Relaxed structures from a DFT study of these cases:
- a Ga vacancy near the interface of amorphous Al2O3 on amorphous InGaZnO4
- a Ga vacancy with added H near the interface of amorphous Al2O3 on amorphous InGaZnO4

They can include metastable forms and reference structures, such as a clean host or a free molecule. Learned potentials proposed many of the starting structures, and made any amorphous part.

A periodic cell (Al52Ga19In20O158Zn20, net moment 1 μB), relaxed in r2SCAN:
269
Lattice="11 0 0 0 11 0 0 0 25.6374" pbc="T T T"
O 7.586 9.471 0.215
O 0.288 9.902 0.242
Ga 8.304 3.738 0.315
In 2.577 3.925 0.492
Zn 6.945 0.239 0.672
Zn 3.561 0.508 0.656
O 5.716 7.178 0.676
Ga 5.697 5.286 1.09
O 8.969 5.31 1.11
In 3.577 7.488 1.085
O 1.389 7.699 1.127
In 9.417 9.07 1.06
O 5.854 3.2 1.188
In 10.949 6.122 1.16
O 3.842 5.363 1.314
O 3.091 2.172 1.624
O 9.076 2.639 1.612
Zn 10.98 2.868 1.635
O 3.357 9.778 1.575
O 0.408 0.949 1.745
Zn 1.478 9.62 1.845
O 0.928 4.443 2.176
O 5.83 0.262 2.34
O 9.65 7.515 2.537
O 8.806 10.571 2.48
Ga 5.809 2.086 2.59
O 6.383 5.517 2.886
Zn 8.439 5.793 2.973
Ga 10.381 0.269 3.103
O 4.282 7.655 3.106
Ga 2.836 1.974 3.414
Zn 8.842 2.834 3.511
O 0.415 9.696 3.502
In 4.283 9.836 3.477
O 1.071 6.686 3.705
O 7.157 2.045 3.861
O 4.584 2.631 3.907
Zn 4.982 4.643 3.982
Ga 1.334 4.843 3.966
Ga 10.749 7.947 3.97
O 2.897 0.304 4.111
In 7.383 10.88 4.156
O 9.347 4.507 4.259
Zn 2.88 7.084 4.321
In 6.005 7.276 4.342
O 1.643 2.967 4.356
O 6.043 9.336 4.425
O 10.104 1.428 4.507
O 3.202 5.142 4.583
O 7.908 6.834 5.025
Zn 1.614 10.162 5.053
O 2.966 8.805 5.159
Ga 5.674 2.358 5.534
O 8.782 10.032 5.491
Zn 0.088 2.897 5.628
O 6.139 4.171 5.565
O 10.643 8.055 5.765
O 0.821 4.849 5.887
O 6.485 0.796 5.953
In 8.31 4.939 5.985
O 5.008 6.802 6.174
In 2.742 3.93 6.338
In 9.766 0.499 6.539
In 8.669 8.201 6.6
O 4.11 2.281 6.652
O 0.82 10.679 6.747
Zn 0.297 6.486 6.755
O 9.669 2.61 7.023
In 3.801 8.27 7.014
Zn 2.703 0.804 7.22
O 1.456 2.429 7.151
Zn 5.66 5.318 7.31
O 9.413 6.246 7.403
O 4.066 10.317 7.478
O 1.71 7.616 7.663
O 6.979 8.731 7.744
In 6.232 10.754 7.714
O 7.42 4.421 7.809
Ga 0.796 9.233 7.928
O 3.922 4.48 8.025
O 8.345 0.39 8.129
In 8.008 2.524 8.527
O 10.044 9.024 8.543
Ga 4.327 2.585 8.617
O 6.013 1.838 8.705
In 0.174 2.974 8.742
Zn 8.572 5.468 9.051
O 4.106 8.207 9.123
O 3.266 1.087 9.191
O 5.811 5.958 9.32
O 10.901 1.024 9.415
O 1.835 9.659 9.448
In 6.217 7.974 9.531
Ga 3.822 10.073 9.608
O 9.402 3.755 9.671
Zn 2.222 7.578 9.747
Ga 4.204 5.232 9.786
O 5.731 10.303 9.826
O 1.559 3.877 9.964
In 9.28 10.92 9.963
Zn 1.575 0.469 10.129
Ga 9.959 7.961 10.092
O 8.327 7.066 10.197
O 4.372 3.436 10.366
O 0.385 6.902 10.362
Zn 6.07 1.147 10.6
O 8.013 1.491 10.579
O 3.021 6.158 10.796
Ga 2.765 3.064 11.22
O 9.821 9.423 11.267
In 0.918 5.242 11.521
O 3.478 9.825 11.63
O 2.045 1.47 11.651
In 9.112 2.802 11.746
O 6.015 8.452 11.684
Zn 8.191 6.494 12.104
O 5.252 1.266 12.305
O 10.88 3.591 12.336
O 8.227 4.667 12.36
O 6.236 7.45 12.531
O 2.591 4.213 12.629
Zn 5.047 10.326 12.614
O 10.063 0.946 12.746
Zn 3.467 5.815 12.897
Ga 0.877 1.272 13.012
Ga 2.462 9.159 13.125
Ga 10.006 9.254 13.127
O 8.588 7.968 13.282
O 3.463 7.584 13.377
O 0.641 8.363 13.397
O 7.779 2.304 13.628
O 0.377 5.701 13.616
Ga 5.898 2.278 13.65
O 1.595 10.755 13.772
O 5.971 4.11 13.97
Al 7.862 4.166 14.011
Al 0.083 4.019 14.121
O 6.322 10.084 14.093
Ga 7.07 8.392 14.272
O 0.896 2.444 14.373
Al 0.556 7.08 14.659
O 9.575 10.066 14.718
In 9.303 1.189 14.795
O 9.437 3.732 14.872
O 7.578 5.694 14.974
O 3.239 9.335 15.044
O 4.004 5.723 15.122
Al 3.693 7.577 15.228
O 5.351 1.546 15.31
Al 5.74 5.43 15.253
O 5.709 7.487 15.294
Al 1.991 10.481 15.494
O 1.974 6.862 15.646
Al 6.179 10.979 15.64
O 3.076 3.422 15.833
O 10.176 7.334 15.767
O 0.703 4.305 15.984
Al 2.471 5.107 15.995
Al 1.442 2.54 16.078
O 8.011 8.377 16.126
O 7.797 0.447 16.186
Al 8.576 6.566 16.193
Al 9.871 9.078 16.209
O 2.276 0.999 16.277
O 0.596 9.687 16.302
Al 4.606 2.817 16.399
O 10.539 1.905 16.545
Al 9.794 3.586 16.703
O 5.733 4.215 16.654
O 5.55 9.777 16.77
Al 6.38 8.12 16.954
O 9.014 5.163 17.202
O 8.026 2.911 17.267
O 4.024 7.705 17.304
O 6.941 6.418 17.415
Al 7.248 4.495 17.576
Al 7.874 1.239 17.768
O 2.524 5.265 17.786
O 2.8 10.236 17.768
O 4.345 1.99 17.913
Al 4.233 9.362 17.853
O 1.579 2.602 18.036
Al 1.084 9.639 17.997
Al 2.689 1.095 18.115
Al 2.765 6.912 18.309
O 10.123 9.132 18.322
O 10.365 3.542 18.502
O 1.393 8.004 18.528
O 6.487 0.561 18.637
Al 10.895 1.805 18.592
Al 1.198 4.331 18.623
O 9.303 0.858 18.735
O 6.742 8.521 18.701
O 0.84 0.203 18.806
O 0.165 5.773 18.883
Al 9.489 5.069 19.189
Al 7.271 6.836 19.19
Al 10.745 7.465 19.219
O 7.497 4.782 19.337
O 9.008 6.889 19.336
Al 5.146 1.558 19.468
O 4.579 9.378 19.645
Al 9.494 10.319 19.57
Al 6.4 10 19.774
O 3.368 0.949 19.872
O 3.472 6.758 19.928
O 1.915 4.249 20.323
O 0.468 1.924 20.415
O 5.977 6.423 20.355
O 6.017 2.834 20.453
O 8.024 10.168 20.471
Al 0.98 0.205 20.683
Al 4.861 7.792 20.738
Al 6.196 4.653 20.78
O 2.11 9.791 20.843
O 5.594 0.387 20.875
O 9.791 4.74 20.922
Al 3.784 10.531 20.925
Al 2.97 5.491 21.048
O 0.15 7.525 20.954
O 10.467 10.33 21.014
Al 1.308 3.01 21.454
O 6.218 8.804 21.462
O 4.397 4.593 21.636
Al 6.619 1.687 21.817
Al 0.063 5.824 21.776
Al 1.696 8.194 21.757
O 3.626 8.218 22.014
O 1.825 6.283 22.136
Al 7.617 9.634 22.111
O 8.291 2.352 22.244
O 7.22 4.867 22.305
Al 8.912 4.209 22.381
O 0.994 0.473 22.503
O 2.698 2.464 22.491
O 0.423 3.962 22.621
O 3.883 10.945 22.745
Al 10.62 10.234 22.831
Al 4.153 3.379 22.911
O 7.009 0.112 22.997
O 9.077 9.08 22.968
O 5.628 2.416 23.125
O 9.805 5.965 23.064
Al 2.467 0.853 23.286
O 0.783 8.863 23.263
O 5.044 6.43 23.635
Al 4.155 7.894 23.643
Al 6.598 5.748 23.721
Al 5.367 10.821 23.727
Al 9.285 7.471 23.759
Al 8.718 1.722 23.865
O 10.011 0.524 24.171
O 9.325 3.55 24.21
O 7.595 7.158 24.204
Al 0.116 3.918 24.322
O 5.367 9.118 24.252
O 4.065 3.468 24.683
O 2.834 8.031 24.768
O 2.15 0.519 24.947
Al 5.721 2.64 25.023
Al 1.052 8.388 25.006
O 6.698 4.593 25.109
O 5.209 0.802 25.216
O 7.514 1.948 25.174
O 1.003 5.134 25.211
O 10.274 7.66 25.224
Al 6.562 8.211 25.207
O 0.59 2.561 25.344
Al 0.448 0.727 25.499

A periodic cell (Al52Ga19In20O158Zn20, charge +1), relaxed in r2SCAN:
269
Lattice="11 0 0 0 11 0 0 0 25.6374" pbc="T T T"
O 7.582 9.47 0.217
O 0.281 9.9 0.243
Ga 8.301 3.734 0.312
In 2.577 3.927 0.495
Zn 6.944 0.239 0.674
Zn 3.552 0.509 0.655
O 5.71 7.177 0.673
Ga 5.696 5.287 1.088
O 8.97 5.305 1.106
In 3.573 7.487 1.084
O 1.386 7.698 1.131
In 9.412 9.066 1.061
O 5.855 3.201 1.189
In 10.948 6.121 1.161
O 3.841 5.362 1.323
O 3.089 2.171 1.629
O 9.074 2.637 1.613
Zn 10.978 2.869 1.632
O 3.35 9.782 1.58
O 0.408 0.949 1.745
Zn 1.471 9.619 1.845
O 0.927 4.442 2.181
O 5.833 0.261 2.35
O 9.642 7.514 2.543
O 8.799 10.572 2.479
Ga 5.802 2.088 2.59
O 6.384 5.522 2.887
Zn 8.44 5.789 2.965
Ga 10.375 0.273 3.096
O 4.278 7.661 3.107
Ga 2.832 1.976 3.418
Zn 8.834 2.837 3.508
O 0.407 9.698 3.506
In 4.28 9.841 3.477
O 1.057 6.687 3.715
O 7.148 2.051 3.869
O 4.58 2.638 3.909
Zn 4.975 4.648 3.972
Ga 1.331 4.845 3.969
Ga 10.738 7.951 3.977
O 2.901 0.311 4.131
In 7.372 10.877 4.146
O 9.347 4.508 4.26
Zn 2.867 7.092 4.306
In 6.003 7.278 4.336
O 1.646 2.972 4.369
O 6.03 9.338 4.444
O 10.104 1.431 4.505
O 3.2 5.152 4.589
O 7.902 6.838 5.035
Zn 1.607 10.165 5.049
O 2.955 8.805 5.165
Ga 5.68 2.363 5.524
O 8.767 10.024 5.488
Zn 0.088 2.906 5.629
O 6.135 4.179 5.565
O 10.642 8.067 5.779
O 0.822 4.853 5.897
O 6.481 0.797 5.954
In 8.31 4.943 5.982
O 5.018 6.807 6.182
In 2.748 3.941 6.34
In 9.761 0.499 6.51
In 8.658 8.198 6.601
O 4.114 2.287 6.658
Zn 0.293 6.489 6.755
O 0.823 10.688 6.754
O 9.68 2.605 7.029
In 3.792 8.258 7.005
Zn 2.695 0.817 7.212
O 1.465 2.443 7.165
Zn 5.67 5.32 7.298
O 9.409 6.249 7.412
O 4.06 10.306 7.497
O 1.71 7.614 7.679
In 6.246 10.749 7.705
O 7.421 4.413 7.807
O 6.982 8.732 7.769
Ga 0.798 9.232 7.921
O 3.936 4.492 8.038
O 8.357 0.389 8.116
In 8.018 2.518 8.524
Ga 4.34 2.587 8.608
O 10.055 9.031 8.565
O 6.02 1.832 8.709
In 0.174 2.98 8.741
Zn 8.554 5.468 9.054
O 4.087 8.193 9.13
O 3.262 1.096 9.189
O 5.85 5.971 9.328
O 1.842 9.667 9.448
O 10.912 1.051 9.477
In 6.224 7.992 9.567
Ga 3.82 10.097 9.557
O 9.402 3.755 9.678
Ga 4.257 5.231 9.794
Zn 2.258 7.602 9.774
O 5.716 10.297 9.822
In 9.297 10.9 9.937
O 1.549 3.919 9.97
Ga 9.98 7.961 10.108
Zn 1.586 0.466 10.154
O 8.358 7.06 10.213
O 4.381 3.436 10.37
O 0.451 6.945 10.383
Zn 6.082 1.145 10.596
O 8.026 1.467 10.572
O 3.107 6.187 10.849
Ga 2.757 3.08 11.19
O 9.84 9.428 11.275
In 0.877 5.258 11.525
O 3.47 9.819 11.632
O 2.057 1.492 11.664
In 9.117 2.777 11.74
O 6.04 8.474 11.687
Zn 8.102 6.502 12.115
O 5.271 1.227 12.301
O 10.857 3.625 12.348
O 8.239 4.669 12.352
O 2.596 4.26 12.592
O 6.2 7.42 12.553
Zn 5.105 10.267 12.557
O 10.085 0.975 12.769
Zn 3.484 5.857 12.879
Ga 0.895 1.285 13.032
Ga 2.455 9.195 13.137
Ga 10.002 9.238 13.127
O 8.596 7.95 13.289
O 3.473 7.617 13.392
O 0.658 8.375 13.402
Ga 5.905 2.254 13.642
O 7.788 2.298 13.62
O 0.4 5.715 13.619
O 1.61 10.774 13.799
O 5.979 4.094 13.947
Al 7.866 4.157 14.004
Al 0.08 4.042 14.141
O 6.324 10.064 14.093
Ga 7.046 8.36 14.24
O 0.954 2.498 14.352
Al 0.564 7.093 14.666
O 9.578 10.059 14.71
In 9.292 1.175 14.798
O 9.437 3.744 14.87
O 3.996 5.708 15.048
O 7.573 5.692 14.959
O 3.238 9.329 15.048
Al 5.739 5.418 15.227
O 5.356 1.539 15.306
O 5.7 7.471 15.306
Al 3.715 7.576 15.258
Al 1.997 10.481 15.53
O 1.993 6.865 15.636
Al 6.179 10.965 15.634
O 3.083 3.428 15.836
O 10.183 7.33 15.768
O 0.706 4.319 15.983
Al 2.469 5.104 15.987
Al 1.444 2.551 16.078
O 8.015 8.367 16.116
O 7.796 0.434 16.186
Al 8.576 6.56 16.183
Al 9.86 9.073 16.206
O 2.277 1.012 16.277
O 0.587 9.683 16.302
Al 4.609 2.81 16.396
O 10.543 1.911 16.514
O 5.727 4.222 16.635
Al 9.777 3.578 16.704
O 5.544 9.764 16.763
Al 6.399 8.121 16.953
O 9.01 5.16 17.196
O 8.015 2.906 17.257
O 4.006 7.698 17.292
O 6.944 6.417 17.416
Al 7.241 4.498 17.572
O 2.793 10.224 17.729
Al 7.868 1.234 17.767
O 2.518 5.269 17.777
O 4.343 1.989 17.911
Al 4.231 9.354 17.853
O 1.572 2.605 18.033
Al 1.072 9.633 18
Al 2.685 1.093 18.114
Al 2.758 6.91 18.314
O 10.12 9.129 18.324
O 10.356 3.536 18.496
O 1.384 7.998 18.527
O 6.483 0.553 18.633
Al 10.898 1.804 18.602
Al 1.197 4.328 18.62
O 9.308 0.854 18.722
O 6.746 8.52 18.699
O 0.852 0.205 18.799
O 0.158 5.767 18.887
Al 9.476 5.057 19.197
Al 7.267 6.832 19.192
Al 10.735 7.462 19.214
O 7.495 4.775 19.333
O 9.005 6.882 19.345
Al 5.143 1.552 19.466
O 4.573 9.37 19.638
Al 9.486 10.318 19.57
Al 6.396 9.995 19.777
O 3.363 0.937 19.863
O 3.47 6.755 19.927
O 1.91 4.249 20.319
O 0.467 1.92 20.415
O 5.971 6.417 20.351
O 6.013 2.828 20.451
O 8.02 10.176 20.475
Al 0.982 0.2 20.681
Al 4.859 7.787 20.741
Al 6.187 4.646 20.781
O 2.11 9.784 20.837
O 5.586 0.381 20.871
O 9.787 4.726 20.927
Al 3.785 10.527 20.926
Al 2.971 5.486 21.045
O 0.153 7.509 20.951
O 10.471 10.316 21.005
Al 1.31 3.006 21.454
O 6.217 8.801 21.452
O 4.392 4.587 21.634
Al 6.612 1.681 21.818
Al 0.061 5.8 21.791
Al 1.701 8.198 21.763
O 3.625 8.217 22.015
O 1.822 6.287 22.127
Al 7.612 9.632 22.113
O 8.284 2.347 22.242
O 7.21 4.864 22.303
Al 8.894 4.199 22.383
O 0.992 0.468 22.497
O 2.697 2.457 22.487
O 0.44 3.975 22.622
O 3.879 10.941 22.745
Al 10.616 10.232 22.829
Al 4.15 3.375 22.913
O 7.002 0.108 22.996
O 9.076 9.076 22.963
O 5.622 2.41 23.125
O 9.798 5.963 23.064
Al 2.463 0.848 23.286
O 0.78 8.859 23.259
O 5.037 6.426 23.628
Al 4.153 7.893 23.645
Al 6.592 5.747 23.721
Al 5.362 10.821 23.732
Al 9.279 7.469 23.76
Al 8.715 1.717 23.863
O 10.008 0.52 24.165
O 9.324 3.546 24.201
O 7.588 7.158 24.202
Al 0.114 3.917 24.322
O 5.364 9.116 24.251
O 4.061 3.466 24.684
O 2.828 8.029 24.767
O 2.145 0.515 24.946
Al 5.718 2.639 25.024
Al 1.046 8.387 25.008
O 6.696 4.592 25.108
O 5.206 0.801 25.222
O 7.513 1.948 25.174
O 1.002 5.132 25.212
O 10.27 7.657 25.224
Al 6.559 8.211 25.209
O 0.584 2.558 25.342
Al 0.443 0.724 25.498

A periodic cell (Al52Ga19In20O158Zn20, charge +3), relaxed in r2SCAN:
269
Lattice="11 0 0 0 11 0 0 0 25.6374" pbc="T T T"
O 7.578 9.475 0.234
Ga 8.293 3.734 0.272
O 0.281 9.91 0.256
In 2.582 3.94 0.502
Zn 6.927 0.23 0.707
Zn 3.547 0.525 0.686
O 5.708 7.173 0.666
Ga 5.69 5.284 1.085
O 8.98 5.298 1.077
In 3.58 7.508 1.09
O 1.396 7.712 1.142
In 9.411 9.086 1.062
O 5.851 3.223 1.183
In 10.959 6.14 1.15
O 3.84 5.377 1.339
O 9.086 2.715 1.634
Zn 0.001 2.884 1.638
O 3.332 9.813 1.63
O 0.387 0.965 1.75
O 3.07 2.184 1.657
Zn 1.455 9.622 1.867
O 0.912 4.477 2.179
O 5.816 0.281 2.382
O 9.606 7.521 2.538
O 8.773 10.603 2.482
Ga 5.776 2.114 2.581
O 6.392 5.548 2.888
Zn 8.434 5.792 2.918
Ga 10.355 0.295 3.098
O 4.293 7.695 3.106
Ga 2.817 2.007 3.452
Zn 8.825 2.857 3.532
O 0.365 9.71 3.514
In 4.251 9.885 3.525
O 1.018 6.729 3.719
O 7.125 2.103 3.859
O 4.57 2.692 3.89
Zn 4.955 4.695 3.965
Ga 1.303 4.885 3.963
Ga 10.673 7.966 3.991
O 2.87 0.358 4.228
O 9.323 4.551 4.244
Zn 2.844 7.123 4.248
In 7.356 10.905 4.151
In 6.027 7.32 4.309
O 1.611 3.019 4.364
O 10.079 1.453 4.505
O 3.176 5.202 4.547
O 6 9.379 4.5
O 7.903 6.918 5.075
O 2.932 8.807 5.147
Zn 1.552 10.133 5.061
Ga 5.687 2.397 5.492
O 8.727 10.046 5.533
Zn 0.068 2.958 5.629
O 6.129 4.229 5.575
O 10.612 8.124 5.795
O 6.534 0.858 5.947
O 0.802 4.922 5.892
In 8.28 5.009 5.957
O 5.048 6.81 6.151
In 2.736 4.031 6.329
In 9.761 0.524 6.51
O 4.082 2.304 6.537
Zn 0.285 6.559 6.744
In 8.624 8.245 6.673
O 0.833 10.723 6.786
Zn 2.679 0.92 6.997
O 9.667 2.622 7.016
In 3.843 8.251 6.954
O 1.425 2.517 7.133
Zn 5.621 5.342 7.342
O 4.115 10.351 7.309
O 9.403 6.289 7.41
O 1.73 7.697 7.673
In 6.309 10.803 7.689
O 7.418 4.443 7.79
O 3.94 4.496 7.974
O 7 8.813 7.952
Ga 0.822 9.304 8.007
O 8.382 0.4 8.146
In 8.042 2.528 8.496
Ga 4.324 2.713 8.477
O 6.014 1.897 8.567
O 10.094 9.046 8.643
In 0.179 3.017 8.743
O 3.22 1.201 9.031
Zn 8.539 5.482 9.019
O 4.096 8.299 9.106
O 5.859 6.078 9.206
Ga 3.784 10.267 9.175
O 1.935 9.786 9.496
O 10.821 1.112 9.553
O 9.4 3.773 9.646
Zn 2.336 7.476 9.629
In 6.195 8.085 9.773
O 5.499 10.493 9.901
O 1.639 3.746 10.026
In 9.247 10.877 10.001
Zn 1.558 0.63 10.05
Ga 9.989 7.875 10.133
O 8.375 6.965 10.241
O 4.552 3.365 10.345
O 0.518 6.919 10.341
Ga 4.685 5.294 10.377
Zn 5.952 1.515 10.505
O 7.953 1.489 10.582
O 3.059 6.105 10.721
Ga 2.914 2.958 11.18
O 9.709 9.329 11.309
In 1.164 5.252 11.511
O 2.215 1.344 11.694
In 9.178 2.749 11.705
O 6.272 8.631 11.801
O 5.688 5.76 11.918
Zn 7.671 6.241 11.975
Zn 5.585 10.352 12.111
O 5.207 1.198 12.241
O 10.953 3.596 12.253
O 8.221 4.487 12.416
O 3.525 8.479 12.424
O 2.929 4.24 12.524
O 10.124 1.024 12.751
Ga 0.934 1.296 13.006
Ga 9.694 8.907 13.102
Zn 4.521 4.976 13.288
O 8.31 7.642 13.312
O 4.18 7.658 13.309
O 0.507 8.252 13.373
Ga 2.09 9.198 13.424
O 0.498 5.609 13.508
Ga 5.938 2.002 13.688
Ga 6.604 8.338 13.675
O 7.797 2.141 13.756
O 5.91 3.816 13.979
O 6.329 10.133 14.047
O 1.542 10.825 13.961
Al 0.075 3.995 14.069
Al 7.786 4.019 14.072
O 1.076 2.545 14.288
Al 0.604 6.928 14.578
O 9.535 9.91 14.601
In 9.326 1.032 14.789
O 9.456 3.769 14.839
O 7.5 5.55 15.038
O 3.058 9.164 15.045
O 4.21 5.727 15.209
O 5.798 7.61 15.277
O 5.356 1.427 15.374
O 2.09 6.759 15.431
Al 3.778 7.543 15.351
O 10.264 7.215 15.638
Al 6.232 10.896 15.639
Al 2.02 10.449 15.738
O 3.133 3.425 15.805
Al 5.876 5.696 15.829
O 0.718 4.312 15.967
Al 2.508 5.068 15.983
Al 8.678 6.484 16.038
Al 1.462 2.552 16.053
Al 9.88 8.966 16.077
O 7.861 0.292 16.224
O 2.315 1.04 16.304
O 10.587 1.889 16.424
Al 4.636 2.753 16.4
O 8.258 8.23 16.398
O 0.506 9.68 16.379
Al 9.814 3.555 16.66
O 5.772 4.108 16.755
O 5.556 9.74 16.781
Al 6.588 8.234 16.946
O 8.096 2.802 17.23
O 8.957 5.142 17.192
O 3.95 7.672 17.262
O 6.678 6.39 17.379
Al 7.302 4.323 17.624
O 2.764 10.156 17.626
Al 7.92 1.143 17.775
O 2.5 5.272 17.761
O 4.333 1.958 17.929
Al 4.232 9.313 17.858
O 1.573 2.615 18.033
Al 2.674 1.091 18.143
Al 1.008 9.594 18.094
Al 2.763 6.887 18.349
O 10.355 3.524 18.471
O 1.396 7.95 18.55
O 6.51 0.531 18.65
Al 10.927 1.801 18.643
Al 1.2 4.322 18.625
O 10.217 9.107 18.564
O 9.365 0.819 18.739
O 6.772 8.506 18.726
O 0.932 0.227 18.817
O 0.149 5.75 18.928
Al 9.474 5.037 19.218
Al 7.226 6.786 19.156
O 7.497 4.741 19.334
O 8.974 6.835 19.339
Al 10.712 7.451 19.264
Al 5.149 1.525 19.47
O 4.568 9.346 19.634
Al 9.493 10.313 19.66
Al 6.406 9.977 19.805
O 3.367 0.898 19.873
O 3.498 6.732 19.938
O 1.926 4.246 20.322
O 0.477 1.929 20.438
O 5.978 6.393 20.363
O 6.005 2.811 20.461
O 8.015 10.193 20.526
Al 1.004 0.209 20.719
Al 6.175 4.626 20.797
Al 4.874 7.769 20.756
O 2.102 9.766 20.846
O 5.584 0.358 20.883
O 9.783 4.697 20.949
O 0.139 7.476 21
Al 3.79 10.499 20.95
Al 2.985 5.475 21.056
O 10.481 10.358 21.074
Al 1.336 3.006 21.471
O 6.218 8.793 21.465
O 4.401 4.584 21.657
Al 6.607 1.662 21.825
Al 0.063 5.76 21.833
Al 1.702 8.202 21.792
O 3.631 8.22 22.02
O 1.83 6.294 22.125
O 8.275 2.331 22.245
Al 7.611 9.623 22.152
O 7.202 4.852 22.309
Al 8.87 4.167 22.393
O 1.018 0.478 22.53
O 2.718 2.454 22.496
O 0.479 3.993 22.631
O 3.887 10.93 22.767
Al 4.161 3.369 22.931
Al 10.626 10.247 22.872
O 7.011 0.11 23.028
O 9.083 9.075 22.99
O 5.624 2.392 23.141
O 9.798 5.946 23.091
Al 2.486 0.854 23.315
O 0.787 8.863 23.279
O 5.038 6.436 23.631
Al 6.597 5.755 23.719
Al 4.161 7.912 23.655
Al 9.288 7.464 23.773
Al 5.366 10.83 23.758
Al 8.697 1.687 23.864
O 10.011 0.52 24.185
O 9.329 3.53 24.19
O 7.593 7.161 24.208
Al 0.117 3.924 24.327
O 5.376 9.122 24.262
O 4.067 3.47 24.698
O 2.839 8.048 24.779
O 2.153 0.523 24.973
Al 5.717 2.636 25.034
Al 1.056 8.401 25.024
O 6.699 4.6 25.102
O 7.521 1.954 25.197
O 1.01 5.142 25.21
O 10.277 7.662 25.238
Al 6.568 8.215 25.215
O 5.209 0.805 25.253
O 0.589 2.569 25.351
Al 0.447 0.737 25.508
